Relaxed structures: amorphous SiO2/HfO2 with an oxide layer of 50% Ta and 50% Zr

Each slab has the added oxide between SiO2 below and HfO2 above. Learned potentials melted, quenched and relaxed it. DFT then relaxed only its middle, for up to 12 steps.

A slab (Hf24O114Si24Ta4Zr4), relaxed in r2SCAN:
170
Lattice="10.5 0 0 0 10.5 0 0 0 29" pbc="T T F"
O 1.223 1.496 5.041
O 0.797 4.043 5.033
O 8.543 4.627 5.009
O 10.306 6.548 5.031
O 3.434 2.932 5.325
O 5.775 4.204 5.27
O 0.224 9.252 5.369
Si 10.056 5 5.514
Si 1.808 2.898 5.649
Si 1.114 0.074 5.822
Si 7.151 4.893 5.833
O 6.842 6.506 5.865
O 2.092 7.518 5.862
Si 0.482 7.724 5.914
O 2.669 10.062 5.875
Si 4.738 3.371 6.227
O 4.549 8.046 6.171
Si 3.081 8.616 6.509
Si 5.918 7.465 6.803
O 5.706 2.26 6.998
O 10.038 4.964 7.145
O 0.391 0.531 7.19
O 1.788 3.089 7.287
O 7.397 4.171 7.28
O 6.677 8.809 7.284
O 8.363 1.619 7.375
O 4.088 4.281 7.424
O 0.072 7.45 7.489
Si 7.131 2.637 7.765
Si 9.507 0.617 7.997
O 1.87 5.605 8.149
O 5.611 6.534 8.095
O 2.691 8.867 8.075
O 8.942 9.605 8.102
Si 2.647 4.184 8.159
Si 0.286 5.98 8.17
Si 7.537 9.067 8.63
O 7.674 7.608 9.34
O 6.844 2.705 9.394
O 9.852 1.163 9.479
Si 6.442 6.556 9.506
Si 2.798 9.531 9.53
O 2.826 3.442 9.562
O 1.864 0.344 9.726
O 10.463 5.82 9.734
O 4.323 9.962 9.801
O 6.871 10.042 9.759
O 7.071 5.179 10.005
Si 0.451 0.575 10.497
Si 6.553 3.766 10.63
O 5.381 7.098 10.615
O 2.301 8.44 10.614
Si 5.592 10.247 10.737
Si 3.356 4.079 10.944
O 4.957 4.073 10.963
O 2.511 5.497 10.979
Si 0.88 5.701 11.089
O 10.485 9.62 11.068
O 5.542 1.092 11.602
O 0.609 1.641 11.691
Si 1.079 8.569 11.688
O 0.357 4.341 11.838
O 0.521 7.063 11.884
O 7.299 3.496 12.049
O 2.755 3.134 12.117
O 5.513 9.206 12.093
Si 5.449 7.541 12.158
Si 1.152 2.989 12.35
O 6.753 6.986 12.893
O 4.108 7.078 12.931
O 1.612 9.208 13.042
Zr 5.234 0.63 13.588
O 8.417 1.425 13.877
O 0.86 3.002 13.926
O 2.043 5.622 13.898
Zr 7.572 3.204 14.032
O 8.474 8.734 13.966
Si 3.231 6.634 14.203
O 5.721 2.428 14.369
Ta 7.938 6.885 14.432
O 3.483 0.506 14.452
O 9.719 6.182 14.486
O 7.021 5.067 14.749
Ta 0.502 4.666 14.798
Zr 1.856 9.903 14.865
Ta 8.601 10.327 14.905
O 10.489 0.021 15.021
O 2.641 7.934 15.014
O 6.444 0.122 15.084
O 9.366 3.867 15.471
O 4.215 6.285 15.483
O 7.154 7.245 16.001
O 1.492 4.46 16.281
Hf 5.701 1.802 16.518
O 7.465 2.633 16.529
Zr 5.863 5.375 16.521
O 5.014 3.621 16.672
O 8.444 9.844 16.681
O 4.749 9.144 16.778
Ta 3.501 7.737 16.867
O 2.061 9.268 16.879
Hf 8.859 3.806 17.526
O 2.327 6.517 17.836
O 0.089 2.779 17.883
O 4.928 6.647 17.916
O 7.309 5.23 17.984
O 4.057 1.221 18.052
O 6.669 0.677 18.2
O 10.17 5.328 18.229
Hf 1.474 4.349 18.32
O 10.31 0.053 18.5
Hf 8.354 9.671 18.613
Hf 5.018 9.854 18.662
Hf 1.587 9.603 18.832
O 3.409 4.319 18.945
O 8.809 7.777 18.944
O 3.487 8.525 19.024
O 6.535 8.669 19.219
O 8.553 2.829 19.35
Hf 6.968 6.636 19.522
Hf 3.481 6.287 19.603
Hf 10.406 1.722 19.668
Hf 3.601 2.285 19.81
O 1.576 2.91 19.834
Hf 10.24 6.612 19.811
O 0.844 8.225 19.81
Hf 6.873 1.861 19.919
O 5.402 3.083 19.954
O 1.787 0.497 20.218
O 1.563 5.622 20.219
O 8.531 0.399 20.281
O 5.083 0.509 20.342
O 5.283 5.866 20.333
O 8.523 5.673 20.381
O 3.385 1.632 21.93
O 6.89 1.632 21.93
O 10.378 1.635 21.935
O 3.394 6.887 21.936
O 6.889 6.885 21.939
O 10.388 6.887 21.944
O 3.388 4.358 22.121
O 6.888 4.357 22.13
O 10.385 4.361 22.133
O 3.384 9.607 22.129
O 6.888 9.604 22.132
O 10.383 9.607 22.136
Hf 1.634 0.224 22.419
Hf 5.137 0.22 22.413
Hf 8.634 0.224 22.42
Hf 1.639 5.477 22.42
Hf 5.138 5.476 22.418
Hf 8.636 5.477 22.426
Hf 3.386 2.889 23.512
Hf 6.885 2.884 23.517
Hf 10.384 2.889 23.52
Hf 3.387 8.138 23.523
Hf 6.886 8.137 23.526
Hf 10.385 8.14 23.529
O 1.634 1.597 23.887
O 5.137 1.593 23.882
O 8.632 1.594 23.893
O 1.639 4.037 23.942
O 5.133 4.035 23.943
O 8.634 4.036 23.95
O 1.644 6.845 23.894
O 5.137 6.842 23.895
O 8.635 6.844 23.901
O 1.635 9.288 23.95
O 5.136 9.286 23.946
O 8.634 9.288 23.954

A slab (Hf24O114Si24Ta4Zr4), relaxed in r2SCAN:
170
Lattice="10.5 0 0 0 10.5 0 0 0 30" pbc="T T F"
O 5.078 5.465 5.516
O 4.267 8.167 5.463
O 4.216 2.88 5.591
O 3.462 0.288 5.705
O 9.48 2.924 5.903
O 1.594 2.156 5.985
O 6.843 3.628 5.955
Si 5.203 6.975 6.142
O 1.657 8.867 6.102
Si 5.261 3.991 6.216
O 6.788 7.422 6.244
Si 3.259 9.254 6.213
O 10.28 0.239 6.338
Si 3.172 1.799 6.262
O 8.656 5.58 6.425
Si 0.085 1.847 6.534
Si 8.335 3.964 6.53
O 9.494 8.159 6.474
Si 0.212 9.227 6.825
Si 8.275 7.118 6.906
O 4.516 6.729 7.581
O 4.916 3.97 7.828
O 3.715 9.208 7.783
O 3.427 1.845 7.873
O 0.013 2.103 8.136
O 8.313 3.641 8.11
O 0.502 9.185 8.444
O 8.092 7.309 8.526
Si 3.869 7.798 8.581
Si 4.4 2.756 8.802
Si 9.313 2.744 9.004
O 2.362 7.375 9.009
O 5.733 1.923 9.197
O 8.327 1.619 9.6
Si 1.133 8.318 9.619
O 4.789 7.909 9.946
O 3.467 3.308 9.992
Si 8.848 6.992 9.995
O 10.409 7.359 9.986
Si 6.865 1.508 10.245
O 10.071 3.303 10.259
O 6.799 10.43 10.61
O 1.398 5.059 10.675
O 9.108 5.554 10.808
O 3.905 5.718 10.786
Si 2.916 4.491 10.948
O 7.9 7.902 10.912
O 1.306 9.361 10.882
Si 10.409 4.582 11.12
Si 4.734 6.997 11.322
Si 7.746 9.408 11.44
O 6.604 2.557 11.48
O 9.257 9.949 11.511
Si 0.289 10.034 11.99
O 6.026 6.435 12.103
O 0.469 1.143 12.268
O 3.875 7.835 12.438
O 2.949 3.923 12.463
O 0.195 3.889 12.606
O 6.978 9.298 12.862
Si 6.234 2.288 13.034
O 5.19 0.987 13.198
Si 0.249 2.379 13.283
O 0.467 9.201 13.365
O 7.482 1.334 13.594
Si 6.458 0.048 13.733
O 5.856 3.583 13.918
O 8.458 4.843 13.945
Zr 6.851 5.946 13.917
O 2.483 6.204 13.95
Si 3.524 7.473 13.98
O 1.616 2.394 14.241
Ta 2.271 4.33 14.194
O 9.694 2.336 14.498
O 2.729 8.718 14.645
Si 1.14 8.999 14.825
O 4.834 7.07 14.856
O 7.428 7.426 15.024
O 6.25 10.027 15.222
O 3.684 4.04 15.276
O 0.705 4.6 15.369
O 0.513 7.659 15.547
Hf 8.609 3.851 15.672
O 0.842 10.272 15.747
O 6.784 4.987 15.897
Zr 0.674 1.712 16.134
Ta 5.413 3.655 16.07
O 6.991 2.444 16.17
Zr 6.081 8.02 16.363
Ta 0.651 6.137 16.627
O 4.684 2.049 16.929
O 9.335 5.385 16.909
Zr 6.209 0.57 17.024
O 9.524 2.463 16.994
O 4.679 9.432 16.98
O 2.408 5.791 17.184
O 7.407 9.287 17.348
O 2.002 2.299 17.353
O 4.92 4.637 17.646
O 5.301 7.295 18.315
O 0.232 6.926 18.363
O 10.159 0.464 18.657
O 7.587 0.841 18.682
Hf 3.501 1.995 18.691
O 2.519 0.17 18.76
O 5.04 0.473 18.808
O 7.832 3.973 18.821
Ta 3.715 5.71 18.771
O 10.451 3.993 18.851
O 2.815 7.476 18.913
Hf 3.951 9.159 18.874
Hf 8.788 9.429 18.901
Hf 9.197 2.31 19.033
O 8.093 7.42 18.972
O 2.937 3.978 19.079
Hf 9.163 5.631 19.101
O 5.229 2.467 20.095
Hf 1.116 0.313 20.237
O 5.226 5.618 20.17
Hf 6.444 7.35 20.161
O 10.457 9.004 20.151
Hf 6.352 0.622 20.338
Hf 1.274 3.909 20.325
Hf 6.484 3.968 20.314
Hf 1.23 7.418 20.267
O 5.327 9.067 20.358
O 0.045 2.144 20.535
O 2.518 2.056 20.637
O 0.015 5.748 20.629
O 7.789 9.468 20.623
O 2.58 5.736 20.66
O 7.76 2.217 20.776
O 7.751 5.688 20.763
O 2.476 9.179 20.784
O 1.372 0.454 22.388
O 6.622 0.451 22.389
O 1.372 3.952 22.39
O 6.62 3.953 22.39
O 6.622 7.449 22.388
O 1.372 7.453 22.387
O 9.152 0.45 22.588
O 3.9 0.453 22.589
O 9.15 3.947 22.589
O 3.9 3.955 22.588
O 3.901 7.453 22.587
O 9.15 7.45 22.586
Hf 2.789 2.204 22.873
Hf 8.039 2.198 22.874
Hf 2.789 5.704 22.873
Hf 8.039 5.699 22.873
Hf 2.789 9.202 22.873
Hf 8.04 9.201 22.873
Hf 0.128 0.448 23.976
Hf 5.375 0.451 23.976
Hf 0.126 3.947 23.976
Hf 5.374 3.953 23.977
Hf 0.125 7.449 23.974
Hf 5.377 7.451 23.975
O 1.423 2.2 24.346
O 6.67 2.2 24.345
O 1.423 5.703 24.347
O 6.674 5.704 24.348
O 1.423 9.2 24.346
O 6.672 9.204 24.345
O 4.229 2.205 24.401
O 9.482 2.198 24.401
O 4.232 5.705 24.4
O 9.483 5.699 24.398
O 4.231 9.201 24.4
O 9.482 9.199 24.4

A slab (Hf24O114Si24Ta4Zr4), relaxed in r2SCAN:
170
Lattice="10.5 0 0 0 10.5 0 0 0 30" pbc="T T F"
O 6.141 0.869 5.441
O 5.346 5.989 5.62
O 4.824 8.987 5.562
O 8.602 1.873 5.728
O 6.362 3.542 5.668
O 3.577 0.885 6.062
Si 7.016 2.098 6.068
Si 4.957 0.007 6.17
O 0.947 1.643 6.202
O 10.083 3.88 6.191
Si 5.143 7.518 6.229
O 1.465 5.712 6.296
O 9.335 6.486 6.252
Si 9.977 2.309 6.537
Si 5.979 4.816 6.598
Si 10.425 5.354 6.748
O 6.708 7.78 6.71
Si 2.174 0.802 6.882
O 1.809 9.721 6.854
Si 7.979 6.825 7.128
O 3.753 7.246 7.093
O 7.331 5.355 7.317
Si 2.366 6.455 7.447
O 6.782 2.084 7.681
O 5.356 10.391 7.767
O 5.014 4.557 7.878
O 1.222 7.476 7.992
O 9.706 1.882 8.084
Si 1.21 9.049 8.202
O 10.347 5.186 8.363
O 8.545 7.534 8.448
Si 6.513 0.741 8.538
O 2.41 1.189 8.478
O 10.334 9.829 8.477
O 2.702 5.34 8.574
O 7.905 10.429 8.557
Si 9.359 0.531 8.918
Si 4.13 4.897 9.195
O 2.092 9.387 9.547
Si 2.496 0.418 9.914
O 6.159 1.171 10.043
Si 0.012 5.046 9.976
O 6.805 6.51 10.049
Si 8.298 7.064 9.974
O 4.384 6.214 10.103
O 4.062 3.695 10.258
O 0.02 3.485 10.438
O 9.48 1.019 10.464
O 9.142 5.771 10.495
O 3.863 0.299 10.767
O 1.166 5.84 10.776
O 1.53 1.277 10.86
O 8.514 8.354 10.927
Si 0.119 2.016 11.1
Si 5.61 6.47 11.111
Si 5.215 0.966 11.332
Si 4.439 3.826 11.858
O 5.697 4.989 11.974
O 5.473 7.784 11.958
O 5.026 2.351 12.135
O 5.907 0.035 12.476
Zr 1.357 6.782 12.535
Si 8.644 8.124 12.541
O 10.446 2.085 12.685
O 7.829 6.705 12.815
O 2.881 7.959 12.79
O 3.257 4.166 12.85
O 10.22 7.882 12.852
O 7.54 2.868 13.129
Ta 7.662 4.837 13.404
O 8.249 9.464 13.405
Zr 4.518 8.767 13.458
Ta 7.396 0.974 13.641
O 1.304 5.565 14.04
Si 0.061 1.79 14.283
O 9.211 4.938 14.258
O 9.127 1.071 14.622
O 3.529 10.076 14.593
O 1.02 0.475 14.664
Zr 2.512 3.989 14.829
O 6.5 5.113 14.774
O 5.187 7.47 14.815
O 0.551 3.105 15.021
O 6.448 0.895 15.057
O 3.067 2.107 15.203
Si 2.561 0.591 15.367
O 4.04 5.066 15.441
Zr 9.627 9.377 15.398
Si 5.298 5.994 15.465
O 0.09 7.699 15.637
Hf 0.001 5.733 15.759
O 7.839 8.441 15.872
O 1.694 5.021 16.662
O 2.287 0.178 16.929
O 9.04 5.474 16.978
O 5.798 6.28 16.985
O 9.613 10.174 17.099
Ta 6.703 8.076 17.241
O 5.312 9.271 17.405
O 3.937 4.083 18.589
O 7.531 9.247 18.591
O 3.938 1.354 18.722
O 0.291 4.087 18.729
Hf 2.097 5.202 18.67
O 7.298 6.804 18.747
Ta 2.133 0.33 18.825
O 0.428 1.41 18.756
O 7.295 4.173 18.767
O 0.424 6.591 18.759
O 3.797 6.571 18.809
O 7.358 1.221 18.872
Hf 9.119 5.247 18.93
Hf 5.594 0.084 19.046
Hf 9.228 0.089 19.033
Hf 5.562 5.263 19.026
O 0.805 9.481 19.28
O 3.38 9.504 19.468
Hf 3.874 2.76 20.24
Hf 7.357 2.733 20.273
Hf 0.351 2.783 20.281
Hf 0.312 7.816 20.294
Hf 3.954 7.818 20.324
O 2.146 3.928 20.374
Hf 7.448 8.011 20.359
O 5.705 9.088 20.401
O 9.08 3.839 20.521
O 5.578 3.862 20.546
O 9.137 9.122 20.472
O 2.157 1.336 20.651
O 9.18 1.35 20.734
O 5.648 6.55 20.724
O 9.097 6.58 20.695
O 5.576 1.331 20.755
O 2.12 6.917 20.787
O 0.377 2.51 22.422
O 3.87 2.513 22.42
O 7.378 2.51 22.419
O 0.375 7.759 22.417
O 3.87 7.762 22.416
O 7.378 7.76 22.414
O 0.381 5.232 22.612
O 3.878 5.236 22.611
O 7.38 5.234 22.606
O 0.38 10.483 22.611
O 3.878 10.487 22.61
O 7.379 10.485 22.612
Hf 2.128 1.104 22.904
Hf 5.63 1.102 22.903
Hf 9.13 1.101 22.904
Hf 2.128 6.353 22.903
Hf 5.63 6.352 22.898
Hf 9.131 6.351 22.899
Hf 0.38 3.766 24.006
Hf 3.878 3.769 24.003
Hf 7.38 3.768 23.999
Hf 0.378 9.015 24.001
Hf 3.878 9.018 24.001
Hf 7.379 9.014 23.999
O 2.128 2.477 24.376
O 5.628 2.477 24.371
O 9.129 2.474 24.374
O 2.131 4.919 24.433
O 5.632 4.917 24.426
O 9.128 4.917 24.428
O 2.126 7.726 24.372
O 5.629 7.726 24.366
O 9.128 7.723 24.369
O 2.13 10.168 24.43
O 5.629 10.166 24.429
O 9.13 10.165 24.431

A slab (Hf24O114Si24Ta4Zr4), relaxed in r2SCAN:
170
Lattice="10.5 0 0 0 10.5 0 0 0 30" pbc="T T F"
O 1.266 4.502 5.482
O 0.423 7.21 5.59
O 9.204 5.132 5.659
O 2.024 1.841 5.808
O 6.231 4.824 5.847
O 7.524 7.031 5.916
O 1.295 9.807 5.875
Si 0.225 5.643 6.046
O 9.134 9.117 6.03
O 6.347 9.361 5.997
O 3.734 3.728 6.191
Si 2.143 3.384 6.311
Si 7.704 5.474 6.253
Si 0.193 8.676 6.315
O 3.873 10.435 6.399
Si 2.305 0.413 6.541
Si 7.675 8.526 6.477
Si 4.957 4.532 6.875
Si 5.14 9.681 7.072
O 4.251 5.845 7.514
O 0.579 5.734 7.64
O 7.866 5.01 7.802
O 4.654 8.32 7.811
O 1.551 3.405 7.853
O 0.396 8.59 7.907
O 2.048 0.667 8.124
O 5.615 3.677 8.092
O 7.579 8.41 8.103
O 5.914 10.472 8.274
O 7.849 2.363 8.541
Si 7.139 3.821 8.621
Si 4.088 7.032 8.601
Si 1.022 4.642 8.765
O 2.556 7.418 8.951
Si 7.001 9.549 9.097
Si 1.189 8.236 9.255
O 10.326 3.731 9.481
O 8.161 0.007 9.622
Si 2.148 0.595 9.741
O 4.914 6.598 9.898
Si 7.772 1.537 9.972
O 1.687 9.579 10.044
O 1.578 5.325 10.125
O 7.212 4.258 10.189
O 3.658 0.921 10.262
O 6.325 8.787 10.343
O 1.115 1.627 10.441
O 0.274 7.54 10.357
O 6.274 1.6 10.622
Si 10.431 2.688 10.737
O 8.964 2.028 10.932
Si 5.803 7.392 10.98
O 9.431 5.582 11.069
Si 0.473 6.124 11.06
Si 4.826 1.315 11.345
Si 7.88 5.149 11.345
O 7.059 6.512 11.447
O 0.186 3.436 12.16
O 4.333 2.556 12.264
O 5.001 7.758 12.305
O 5.031 0.091 12.39
O 0.821 6.021 12.628
O 8.111 4.422 12.784
O 7.757 9.773 13.133
Ta 9.96 4.801 13.327
Zr 5.711 9.157 13.467
O 4.037 5.054 13.879
Zr 3.715 2.888 14.118
O 1.886 2.218 14.283
O 9.145 6.445 14.264
O 7.549 1.841 14.395
O 10.139 0.772 14.476
Ta 8.329 0.077 14.655
O 5.889 7.011 14.835
O 0.043 4.115 14.917
O 4.213 9.086 14.932
O 4.305 1.257 15.117
Si 0.992 1.25 15.227
Ta 4.991 5.434 15.347
O 5.826 3.641 15.354
O 6.749 9.625 15.455
O 9.331 9.125 15.649
O 2.001 0.021 15.671
Si 7.204 2.759 15.705
Si 3.626 10.415 15.706
Ta 9.159 7.304 15.889
O 3.368 4.041 16.055
O 8.161 3.99 16.149
Zr 5.638 8.333 16.553
O 0.506 1.96 16.651
O 0.062 6.446 16.736
O 7.467 1.593 16.824
O 4.413 6.578 16.849
Zr 9.999 3.867 16.878
O 7.547 7.054 16.865
O 4.27 10.08 17.174
Si 2.711 3.838 17.478
O 1.254 4.485 17.836
O 2.703 2.342 18.155
O 9.487 2.629 18.563
O 3.509 4.637 18.634
O 9.31 5.171 18.617
O 5.898 7.857 18.596
O 9.458 0.092 18.704
O 5.798 2.438 18.703
O 9.42 7.777 18.683
O 2.429 7.345 18.765
O 6.129 10.456 18.766
Hf 4.298 1.022 18.893
Hf 0.687 1.2 18.883
Hf 7.671 1.347 18.864
O 6.07 5.3 18.859
Hf 0.559 6.556 18.859
O 2.336 10.456 18.873
Hf 4.308 6.518 19.03
Hf 7.698 6.57 19.02
Hf 5.87 3.812 20.21
Hf 9.445 3.903 20.237
Hf 9.435 9.21 20.228
O 0.844 2.683 20.267
Hf 2.545 3.814 20.338
Hf 2.406 8.998 20.26
Hf 5.995 9.167 20.297
O 7.694 2.787 20.351
O 0.65 7.996 20.416
O 4.096 2.627 20.492
O 0.744 5.268 20.542
O 4.23 8.004 20.465
O 7.67 7.994 20.467
O 4.279 0.007 20.648
O 0.62 0.034 20.694
O 7.746 0.052 20.705
O 7.861 5.308 20.71
O 4.208 5.287 20.771
O 2.478 4.144 22.358
O 5.982 4.136 22.361
O 9.478 4.139 22.358
O 2.473 9.39 22.358
O 5.979 9.387 22.363
O 9.47 9.39 22.361
O 2.476 6.666 22.544
O 9.473 6.664 22.548
O 2.478 1.414 22.559
O 5.979 1.411 22.566
O 9.476 1.415 22.562
O 5.975 6.66 22.551
Hf 0.725 0.3 22.847
Hf 0.725 5.549 22.836
Hf 4.224 5.547 22.841
Hf 7.725 5.545 22.841
Hf 4.226 0.3 22.854
Hf 7.727 0.297 22.855
Hf 2.479 2.886 23.944
Hf 5.98 2.882 23.948
Hf 9.48 2.885 23.946
Hf 2.475 8.13 23.937
Hf 5.976 8.128 23.942
Hf 9.474 8.129 23.94
O 0.727 4.175 24.309
O 4.226 4.173 24.313
O 7.73 4.173 24.316
O 0.721 9.419 24.312
O 4.221 9.418 24.316
O 7.724 9.417 24.321
O 0.729 1.734 24.375
O 4.228 1.734 24.38
O 7.73 1.732 24.383
O 0.726 6.979 24.363
O 4.223 6.978 24.367
O 7.725 6.976 24.368

A slab (Hf24O114Si24Ta4Zr4), relaxed in r2SCAN:
170
Lattice="10.5 0 0 0 10.5 0 0 0 30" pbc="T T F"
O 4.432 2.27 5.45
O 1.666 3.479 5.567
O 6.175 0.134 5.736
O 9.395 3.806 5.795
O 7.003 2.709 5.868
O 8.606 9.774 6.119
Si 5.783 1.675 6.177
Si 3.135 2.977 6.183
O 7.207 5.324 6.41
O 6.801 7.912 6.392
O 0.163 8.031 6.442
Si 0.353 3.848 6.519
Si 7.929 3.869 6.521
Si 7.053 9.508 6.562
O 0.58 0.2 6.676
O 3.737 4.37 6.748
O 2.503 6.864 6.895
Si 10.016 9.482 6.859
O 0.433 5.36 7.135
O 2.725 1.775 7.189
Si 6.63 6.561 7.297
Si 0.928 6.899 7.348
Si 3.577 5.791 7.494
O 5.041 6.431 7.586
Si 1.262 1.297 7.679
O 0.365 2.667 7.665
O 5.627 1.62 7.812
O 8.175 3.65 8.108
O 6.676 9.743 8.135
O 9.646 9.429 8.427
O 7.392 6.573 8.742
Si 6.426 0.661 8.87
O 2.892 5.455 8.926
O 0.65 7.372 8.903
O 1.536 0.612 9.107
O 7.923 1.244 9.132
Si 8.052 2.872 9.519
Si 0.224 10.122 9.613
O 5.655 0.236 10.23
O 9.392 3.449 10.21
O 4.153 3.581 10.315
Si 7.402 7.117 10.277
Si 10.404 7.361 10.323
O 6.723 3.106 10.431
Si 2.982 4.691 10.35
O 1.56 3.912 10.472
O 8.859 7.85 10.462
O 9.999 0.548 10.721
O 6.247 8.205 10.668
O 0.544 8.886 10.742
Si 0.068 4.223 10.994
O 10.479 5.888 10.976
O 7.359 5.894 11.287
Si 5.356 3.206 11.361
Si 6.136 9.676 11.361
O 3.211 5.822 11.494
O 7.659 10.02 11.849
O 5.052 1.859 12.196
Ta 9.467 9.973 12.232
O 5.376 4.387 12.439
O 10.429 3.583 12.462
O 5.308 9.702 12.775
Si 3.413 6.363 13.019
Zr 6.743 5.623 13.146
O 10.068 8.528 13.198
O 2.245 7.424 13.339
O 4.909 6.951 13.414
O 9.633 0.673 13.633
O 7.901 4.016 13.695
O 7.465 7.357 13.852
Zr 4.724 1.069 13.993
O 10.322 5.697 14.013
O 3.13 5.124 14.055
Ta 9.843 3.971 14.211
Hf 6.1 8.566 14.409
O 2.93 1.654 14.48
Zr 0.673 7.53 14.593
O 7.539 10.022 14.726
O 5.802 2.423 14.867
Si 8.794 0.469 15.081
O 0.756 3.013 15.126
O 8.471 2.018 15.43
Si 2.809 5.215 15.623
O 5.069 10.095 15.6
Si 2.179 2.42 15.702
Ta 7.135 3.439 15.711
O 6.098 5.188 15.665
O 8.806 4.577 15.881
O 1.852 8.489 15.904
O 1.383 5.88 15.995
O 3.027 3.752 16.221
O 9.717 10.303 16.227
O 3.777 6.29 16.418
O 9.796 7.42 16.351
O 5.925 7.715 16.369
Si 5.41 6.2 16.753
O 2.261 1.567 17.047
Hf 10.022 5.467 17.251
O 6.687 3.062 17.43
Zr 5.546 9.543 17.516
Hf 2.248 7.705 17.602
Hf 9.459 8.904 17.59
O 10.214 3.56 17.76
O 7.564 9.56 17.968
O 5.397 5.858 18.311
O 3.916 8.645 18.29
O 0.869 8.914 18.42
O 1.124 6.143 18.524
O 8.625 6.095 18.469
O 4.74 0.743 18.62
Hf 2.836 2.058 18.917
O 1.01 0.864 19.078
O 8.119 1.488 19.091
Hf 6.174 2.378 19.247
Hf 10.014 2.405 19.29
O 4.328 3.391 19.327
O 1.537 3.345 19.699
O 9.475 9.13 19.837
O 6.077 9.203 19.965
O 6.66 4.005 20.203
Hf 4.858 5.236 20.167
Ta 0.752 9.939 20.247
Hf 7.797 10.274 20.205
Hf 1.039 5.2 20.32
Hf 8.171 5.461 20.306
O 9.61 3.954 20.408
Hf 4.267 9.957 20.377
O 2.44 9.07 20.512
O 3.075 1.109 20.714
O 2.95 5.935 20.66
O 6.256 1.098 20.833
O 6.382 6.416 20.823
O 9.876 0.874 20.878
O 9.927 6.417 20.855
O 1.092 5.089 22.43
O 4.591 5.092 22.428
O 8.101 5.091 22.43
O 1.093 10.34 22.429
O 4.595 10.343 22.429
O 8.101 10.339 22.43
O 1.093 2.368 22.626
O 4.59 2.37 22.622
O 8.09 2.368 22.627
O 1.089 7.617 22.629
O 4.589 7.619 22.626
O 8.087 7.617 22.628
Hf 2.841 1.256 22.913
Hf 6.339 1.258 22.914
Hf 9.841 1.254 22.913
Hf 2.838 6.507 22.915
Hf 6.338 6.506 22.916
Hf 9.839 6.505 22.916
Hf 1.093 3.841 24.014
Hf 4.59 3.842 24.013
Hf 8.094 3.841 24.014
Hf 1.09 9.092 24.015
Hf 4.59 9.092 24.014
Hf 8.091 9.091 24.015
O 2.842 2.696 24.439
O 6.338 2.696 24.439
O 9.842 2.695 24.437
O 2.84 5.137 24.387
O 6.341 5.135 24.385
O 9.843 5.136 24.39
O 2.841 7.947 24.44
O 6.336 7.945 24.442
O 9.838 7.945 24.439
O 2.84 10.387 24.386
O 6.342 10.386 24.384
O 9.842 10.385 24.387
